Relaxed structures from a DFT study of Si on C's site next to interstitial H in SiC (P63mc); 4H polytype, on the hexagonal site of C

They can include metastable forms, forms that only their symmetry keeps from distorting, and reference structures, such as a clean host or a free molecule. Many lattices were held, and may come from another functional. Learned potentials proposed many of the starting structures, and made any amorphous part.

A supercell with the defect (79 C, 1 H and 81 Si atoms, net moment 1 μB), relaxed in HSE06:
161
Lattice="-6.1558 10.6622 0 7.6948 -2.6655 -10.0772 -12.3116 -5.3311 0" pbc="T T T"
Si -3.087 -5.33 -10.068
Si -0.004 -5.331 -10.07
Si -1.536 -2.662 -10.068
Si 1.541 -2.666 -10.075
Si 4.623 -2.665 -10.073
Si -6.161 -0.011 -10.069
Si -3.067 -0.005 -10.07
Si -7.697 2.664 -10.072
Si -4.618 2.657 -10.071
Si -3.075 5.329 -10.074
Si 0.01 5.331 -10.07
C -6.183 -5.374 -8.275
C -7.741 -2.641 -8.273
C -4.59 -2.62 -8.272
C -3.084 -5.329 -8.181
C -1.54 -2.661 -8.182
C 1.541 -2.664 -8.187
C 4.615 -2.671 -8.187
C -9.24 0.003 -8.195
C -6.162 -0.002 -8.178
C -3.066 0.006 -8.183
C 0.003 0.002 -8.189
C 3.077 0.002 -8.189
C -10.777 2.672 -8.189
C -7.699 2.667 -8.183
C -4.62 2.663 -8.184
C -1.538 2.669 -8.19
C 1.533 2.669 -8.198
C -6.159 5.332 -8.182
C -3.08 5.327 -8.186
C 0.002 5.33 -8.185
Si -6.158 -3.553 -7.844
Si -4.634 -6.2 -7.553
Si 0 -3.551 -7.557
Si -3.099 -3.55 -7.551
Si -7.707 -0.89 -7.572
Si -4.609 -0.878 -7.565
Si -1.533 -0.888 -7.554
Si 1.54 -0.888 -7.56
Si 4.612 -0.897 -7.567
Si -9.242 1.779 -7.561
Si -6.162 1.776 -7.555
Si -3.075 1.783 -7.559
Si -0.004 1.779 -7.563
Si 3.07 1.782 -7.576
Si -7.702 4.445 -7.555
Si -4.622 4.439 -7.558
Si -1.539 4.443 -7.56
Si 1.537 4.442 -7.562
Si -3.079 7.101 -7.56
Si 0.001 7.108 -7.559
H -4.95 -4.25 -6.647
C -7.734 -6.295 -5.664
C -9.299 -3.557 -5.671
Si -6.108 -3.58 -5.661
C -10.777 -0.891 -5.664
C -1.524 -0.88 -5.658
C 1.543 -0.889 -5.666
C -7.724 -0.847 -5.669
C -4.569 -0.817 -5.664
C -12.311 1.764 -5.662
C -9.229 1.767 -5.665
C -6.161 1.775 -5.662
C -3.071 1.805 -5.665
C -0.021 1.779 -5.667
C -7.698 4.442 -5.662
C -4.625 4.433 -5.666
C -1.539 4.445 -5.666
C -6.122 7.107 -5.663
C -3.085 7.078 -5.667
C -2.985 -3.537 -5.646
C -10.745 4.362 -5.647
Si -1.476 -2.656 -5.031
Si -7.908 -2.549 -4.956
Si -9.247 0.018 -5.042
Si -6.151 0.002 -5.04
Si -3.045 0.046 -5.04
Si 0.011 0.005 -5.043
Si 3.078 -0.007 -5.039
Si -10.755 2.623 -5.034
Si -7.696 2.665 -5.041
Si -4.623 2.664 -5.045
Si -1.542 2.678 -5.044
Si 1.499 2.667 -5.042
Si -9.234 5.332 -5.035
Si -6.156 5.33 -5.046
Si -3.087 5.316 -5.048
Si -0.003 5.327 -5.043
Si -1.557 7.946 -5.041
Si -4.599 7.996 -5.044
Si -4.381 -2.522 -4.924
Si -12.319 5.06 -4.924
C -12.309 -0.003 -3.153
C -9.232 -0.005 -3.15
C 0.011 0.001 -3.155
C -7.696 2.663 -3.151
C -4.622 2.66 -3.157
C -1.539 2.665 -3.156
C -6.161 5.328 -3.158
C -3.084 5.325 -3.161
C -4.608 8 -3.157
C -9.231 -5.333 -3.148
C -10.775 -2.666 -3.149
C -7.719 -2.656 -3.092
C -4.572 -2.641 -3.067
C -6.154 -0.003 -3.149
C -3.068 0.004 -3.149
C -13.85 2.653 -3.148
C -10.77 2.654 -3.142
C -12.314 5.278 -3.066
C -9.234 5.331 -3.146
C -7.676 8.003 -3.139
Si -7.699 -4.454 -2.502
Si -10.769 -4.441 -2.517
Si -12.313 -1.778 -2.526
Si -9.254 -1.767 -2.483
Si -6.15 -1.77 -2.505
Si -3.042 -1.76 -2.473
Si -13.855 0.881 -2.532
Si -10.763 0.886 -2.525
Si -7.693 0.887 -2.519
Si -4.611 0.888 -2.521
Si -1.529 0.886 -2.532
Si -15.383 3.549 -2.518
Si -12.31 3.514 -2.471
Si -3.084 3.549 -2.537
Si -9.232 3.551 -2.518
Si -6.157 3.553 -2.525
Si -10.765 6.214 -2.504
Si -7.691 6.223 -2.52
Si -4.624 6.223 -2.541
Si -6.141 8.889 -2.517
C -4.635 6.23 -0.657
C -10.77 -4.44 -0.621
C -12.313 -1.776 -0.635
C -9.243 -1.772 -0.599
C -6.156 -1.777 -0.613
C -13.855 0.888 -0.644
C -10.752 0.896 -0.643
C -7.69 0.887 -0.622
C -4.612 0.886 -0.623
C -1.535 0.871 -0.65
C -12.31 3.532 -0.59
C -15.385 3.553 -0.621
C -9.23 3.556 -0.622
C -6.155 3.554 -0.628
C -3.085 3.552 -0.649
C -13.851 6.218 -0.611
C -10.773 6.216 -0.613
C -7.697 6.223 -0.625
C -9.218 8.89 -0.594
C -6.149 8.889 -0.623
Si -12.292 0.018 -0.054
Si -1.548 2.638 -0.056
Si -3.106 5.341 -0.061
Si 0.001 0 -0.001
Si -7.693 2.665 -0.003
Si -4.617 2.665 -0.007
Si -9.232 5.331 0
Si -6.161 5.333 -0.011
Si -4.619 7.997 -0.008
